Relaxed structures: Pm-3m NiAl(110) on P213 CoSi(110)

9 cells of NiAl(110) on 4 of CoSi(110), with [2-21] along [001]; the film is strained by +2.1% and +2.1% in the plane and −0.9% along its normal. The learned potential PET-MAD placed the film on the substrate, for up to three pairs of terminations. DFT then relaxed up to 6 Å on each side of the interface, with the rest of the substrate held and the rest of the film rigid, and the same atoms of each slab alone.

The interface (54 Al, 64 Co, 54 Ni and 64 Si atoms), relaxed in r2SCAN+rVV10:
236
Lattice="8.7518 0 0 0 12.3769 0 0 0 38.4" pbc="T T F"
Si 2.651 6.063 7.548
Si 7.027 6.063 7.548
Si 2.651 12.252 7.548
Si 7.027 12.252 7.548
Si 1.74 3.649 8.106
Si 6.116 3.649 8.106
Co 0.485 5.526 8.122
Co 4.861 5.526 8.122
Si 1.74 9.838 8.106
Si 6.116 9.838 8.106
Co 0.485 11.714 8.122
Co 4.861 11.714 8.122
Co 3.889 3.165 8.765
Co 8.265 3.165 8.765
Co 3.889 9.353 8.765
Co 8.265 9.353 8.765
Co 1.746 1.526 8.936
Co 6.121 1.526 8.936
Co 1.746 7.715 8.936
Co 6.121 7.715 8.936
Si 3.974 1.011 9.441
Si 8.35 1.011 9.441
Si 3.974 7.2 9.441
Si 8.35 7.2 9.441
Co 2.652 5.308 9.683
Co 7.028 5.308 9.683
Co 2.652 11.496 9.683
Co 7.028 11.496 9.683
Si 0.41 4.651 10.194
Si 4.786 4.651 10.194
Si 0.41 10.839 10.194
Si 4.786 10.839 10.194
Si 2.595 3.07 10.558
Si 6.971 3.07 10.558
Si 2.595 9.258 10.558
Si 6.971 9.258 10.558
Si 1.777 0.593 11.13
Si 6.153 0.593 11.13
Si 1.777 6.781 11.13
Si 6.153 6.781 11.13
Co 0.465 2.43 11.154
Co 4.841 2.43 11.154
Co 0.465 8.618 11.154
Co 4.841 8.618 11.154
Co 3.909 0.003 11.802
Co 8.285 0.003 11.802
Co 3.909 6.191 11.802
Co 8.285 6.191 11.802
Co 1.726 4.641 12.05
Co 6.102 4.641 12.05
Co 1.726 10.829 12.05
Co 6.102 10.829 12.05
Co 2.651 2.203 12.688
Co 7.027 2.203 12.688
Si 3.966 4.063 12.676
Si 8.342 4.063 12.676
Co 2.651 8.391 12.688
Co 7.027 8.391 12.688
Si 3.966 10.252 12.676
Si 8.342 10.252 12.676
Si 0.41 1.547 13.253
Si 4.786 1.547 13.253
Si 0.41 7.736 13.253
Si 4.786 7.736 13.253
Si 2.598 0 13.641
Si 6.974 0 13.641
Si 2.598 6.188 13.641
Si 6.974 6.188 13.641
Si 1.768 3.671 14.234
Si 6.146 3.669 14.246
Co 0.458 5.542 14.232
Co 4.838 5.535 14.242
Si 1.78 9.858 14.235
Si 6.148 9.861 14.229
Co 0.461 11.73 14.227
Co 4.833 11.735 14.224
Co 8.3 9.281 14.846
Co 3.912 3.098 14.877
Co 8.28 3.1 14.879
Co 3.926 9.285 14.857
Co 1.714 1.546 15.123
Co 6.092 1.543 15.135
Co 1.743 7.729 15.125
Co 6.112 7.726 15.119
Si 3.954 0.972 15.767
Si 8.32 0.966 15.751
Co 2.64 5.284 15.777
Co 7.032 5.277 15.797
Si 3.973 7.144 15.766
Si 8.35 7.149 15.755
Co 2.65 11.474 15.768
Co 7.007 11.478 15.765
Si 0.424 10.84 16.346
Si 4.778 4.65 16.393
Si 0.421 4.663 16.367
Si 4.802 10.859 16.351
Si 2.561 3.116 16.726
Si 2.631 9.286 16.744
Si 6.99 9.311 16.705
Si 6.928 3.088 16.771
Co 0.488 8.651 17.21
Co 4.861 8.654 17.232
Si 1.773 0.541 17.326
Co 0.415 2.45 17.27
Co 4.785 2.443 17.314
Si 6.205 6.721 17.333
Si 6.142 0.576 17.39
Si 1.829 6.738 17.378
Co 8.271 12.35 17.908
Co 3.888 12.362 17.926
Co 3.937 6.2 17.989
Co 8.341 6.212 18.004
Co 1.746 10.792 18.216
Co 6.126 10.828 18.239
Co 1.648 4.602 18.282
Co 6.018 4.624 18.287
Co 2.516 2.208 18.812
Si 8.243 4.108 18.811
Co 7.155 8.395 18.778
Si 4.051 10.291 18.811
Si 8.352 10.307 18.833
Co 7.009 2.171 18.898
Si 3.822 4.097 18.921
Co 2.825 8.388 18.908
Si 0.433 1.401 19.249
Si 5.082 7.723 19.21
Si 0.571 7.836 19.222
Si 4.615 1.5 19.352
Ni 4.434 11.863 20.516
Al 1.242 3.414 20.744
Ni 5.514 9.559 20.671
Ni 0.498 11.399 20.656
Al 6.859 11.775 20.671
Al 2.306 0.746 20.811
Al 5.19 4.915 20.834
Ni 2.636 5.417 20.841
Al 0.054 6.004 20.794
Al 2.595 10.136 20.791
Ni 7.497 3.97 20.943
Ni 3.644 2.926 20.989
Ni 6.367 7.058 20.972
Al 7.919 9.019 21.028
Al 6.035 2.084 21.136
Al 3.805 7.538 21.146
Ni 8.296 1.41 21.181
Ni 1.513 7.997 21.16
Ni 2.563 11.668 22.728
Ni 1.628 2.078 22.843
Ni 0.606 4.712 22.807
Al 4.934 10.955 22.762
Ni 6.48 0.592 22.938
Al 4.042 1.331 22.867
Ni 5.44 3.491 22.9
Al 3.039 4.146 22.932
Al 6.95 5.494 22.864
Ni 4.537 6.151 22.897
Ni 8.362 7.515 22.873
Al 5.9 8.318 22.905
Al 0.999 9.655 22.909
Ni 7.354 10.412 22.86
Al 0.163 12.348 22.919
Al 7.899 2.756 23.036
Al 2.03 6.735 23.012
Ni 3.366 8.957 22.952
Ni 4.5 12.348 24.847
Al 2.079 0.662 24.858
Ni 8.407 1.335 24.936
Al 5.938 2.037 24.893
Ni 3.521 2.729 24.895
Al 1.089 3.413 24.896
Ni 7.371 4.118 24.927
Al 4.973 4.808 24.913
Ni 2.54 5.459 24.945
Al 0.09 6.145 24.886
Ni 6.434 6.88 24.869
Al 3.977 7.546 24.895
Ni 1.501 8.237 24.912
Al 7.845 8.938 24.87
Ni 5.382 9.619 24.882
Al 2.987 10.335 24.886
Ni 0.563 10.988 24.908
Al 6.897 11.655 24.918
Ni 6.419 0.67 26.898
Al 3.99 1.358 26.887
Ni 1.557 2.045 26.898
Al 7.88 2.733 26.887
Ni 5.446 3.42 26.898
Al 3.018 4.108 26.887
Ni 0.584 4.795 26.898
Al 6.907 5.484 26.887
Ni 4.474 6.171 26.898
Al 2.045 6.859 26.887
Ni 8.364 7.546 26.898
Al 5.935 8.234 26.887
Ni 3.502 8.921 26.898
Al 1.073 9.609 26.887
Ni 7.391 10.296 26.898
Al 4.962 10.984 26.887
Ni 2.529 11.671 26.898
Al 0.1 12.36 26.887
Ni 8.37 1.36 28.845
Ni 3.508 2.735 28.845
Ni 7.397 4.11 28.845
Ni 2.535 5.485 28.845
Ni 6.425 6.861 28.845
Ni 1.563 8.236 28.845
Ni 5.453 9.611 28.845
Ni 0.591 10.986 28.845
Ni 4.48 12.361 28.845
Al 2.047 0.672 28.894
Al 5.937 2.047 28.894
Al 1.075 3.422 28.894
Al 4.964 4.797 28.894
Al 0.102 6.173 28.894
Al 3.992 7.548 28.894
Al 7.882 8.923 28.894
Al 3.02 10.298 28.894
Al 6.909 11.674 28.894
Ni 6.425 0.672 30.789
Ni 1.563 2.047 30.789
Ni 5.452 3.422 30.789
Ni 0.59 4.797 30.789
Ni 4.48 6.173 30.789
Ni 8.37 7.548 30.789
Ni 3.507 8.923 30.789
Ni 7.397 10.298 30.789
Ni 2.535 11.674 30.789
Al 3.993 1.359 30.913
Al 7.883 2.734 30.913
Al 3.021 4.109 30.913
Al 6.911 5.484 30.913
Al 2.049 6.86 30.913
Al 5.938 8.235 30.913
Al 1.076 9.61 30.913
Al 4.966 10.985 30.913
Al 0.104 12.36 30.913

The strained slab of Pm-3m NiAl(110) alone (54 Al and 54 Ni atoms), relaxed in r2SCAN+rVV10:
108
Lattice="8.7518 0 0 0 12.3769 0 0 0 23.04" pbc="T T F"
Al 2.038 0.646 6.47
Al 5.928 2.021 6.47
Al 1.066 3.397 6.47
Al 4.956 4.772 6.47
Al 0.093 6.147 6.47
Al 3.983 7.522 6.47
Al 7.873 8.897 6.47
Al 3.011 10.273 6.47
Al 6.901 11.648 6.47
Ni 8.36 1.333 6.633
Ni 3.497 2.709 6.633
Ni 7.387 4.085 6.633
Ni 2.525 5.46 6.633
Ni 6.415 6.834 6.633
Ni 1.552 8.21 6.633
Ni 5.442 9.585 6.633
Ni 0.58 10.96 6.633
Ni 4.47 12.336 6.633
Ni 6.414 0.646 8.542
Al 3.983 1.334 8.52
Ni 1.552 2.021 8.542
Al 7.873 2.709 8.52
Ni 5.442 3.396 8.542
Al 3.011 4.084 8.52
Ni 0.58 4.771 8.542
Al 6.901 5.459 8.52
Ni 4.469 6.147 8.542
Al 2.038 6.834 8.52
Ni 8.359 7.522 8.542
Al 5.928 8.21 8.52
Ni 3.497 8.897 8.542
Al 1.066 9.585 8.52
Ni 7.387 10.272 8.542
Al 4.956 10.96 8.52
Ni 2.525 11.647 8.542
Al 0.094 12.335 8.52
Al 2.039 0.646 10.526
Ni 8.36 1.334 10.515
Al 5.929 2.021 10.526
Ni 3.498 2.709 10.515
Al 1.067 3.396 10.526
Ni 7.387 4.084 10.515
Al 4.956 4.772 10.526
Ni 2.525 5.459 10.515
Al 0.094 6.147 10.526
Ni 6.415 6.834 10.515
Al 3.984 7.522 10.526
Ni 1.553 8.209 10.515
Al 7.874 8.897 10.526
Ni 5.442 9.585 10.515
Al 3.012 10.272 10.526
Ni 0.581 10.96 10.515
Al 6.901 11.648 10.526
Ni 4.47 12.335 10.515
Ni 6.415 0.645 12.522
Al 3.986 1.333 12.512
Ni 1.553 2.021 12.522
Al 7.876 2.709 12.512
Ni 5.442 3.396 12.522
Al 3.013 4.084 12.512
Ni 0.58 4.771 12.522
Al 6.903 5.459 12.512
Ni 4.47 6.146 12.522
Al 2.041 6.834 12.512
Ni 8.36 7.521 12.522
Al 5.931 8.21 12.512
Ni 3.497 8.897 12.522
Al 1.069 9.585 12.512
Ni 7.387 10.272 12.522
Al 4.958 10.96 12.512
Ni 2.525 11.647 12.522
Al 0.096 12.335 12.512
Al 2.043 0.647 14.519
Ni 8.366 1.335 14.47
Al 5.933 2.022 14.519
Ni 3.504 2.71 14.47
Al 1.071 3.398 14.519
Ni 7.393 4.086 14.47
Al 4.96 4.773 14.519
Ni 2.531 5.461 14.47
Al 0.098 6.148 14.519
Ni 6.421 6.836 14.47
Al 3.988 7.523 14.519
Ni 1.559 8.211 14.47
Al 7.878 8.899 14.519
Ni 5.449 9.586 14.47
Al 3.016 10.274 14.519
Ni 0.586 10.962 14.47
Al 6.905 11.649 14.519
Ni 4.476 12.337 14.47
Ni 6.421 0.647 16.414
Ni 1.559 2.022 16.414
Ni 5.448 3.398 16.414
Ni 0.586 4.773 16.414
Ni 4.476 6.148 16.414
Ni 8.365 7.523 16.414
Ni 3.503 8.899 16.414
Ni 7.393 10.274 16.414
Ni 2.531 11.649 16.414
Al 3.989 1.334 16.538
Al 7.879 2.709 16.538
Al 3.017 4.085 16.538
Al 6.907 5.46 16.538
Al 2.045 6.835 16.538
Al 5.934 8.21 16.538
Al 1.072 9.585 16.538
Al 4.962 10.961 16.538
Al 0.1 12.336 16.538
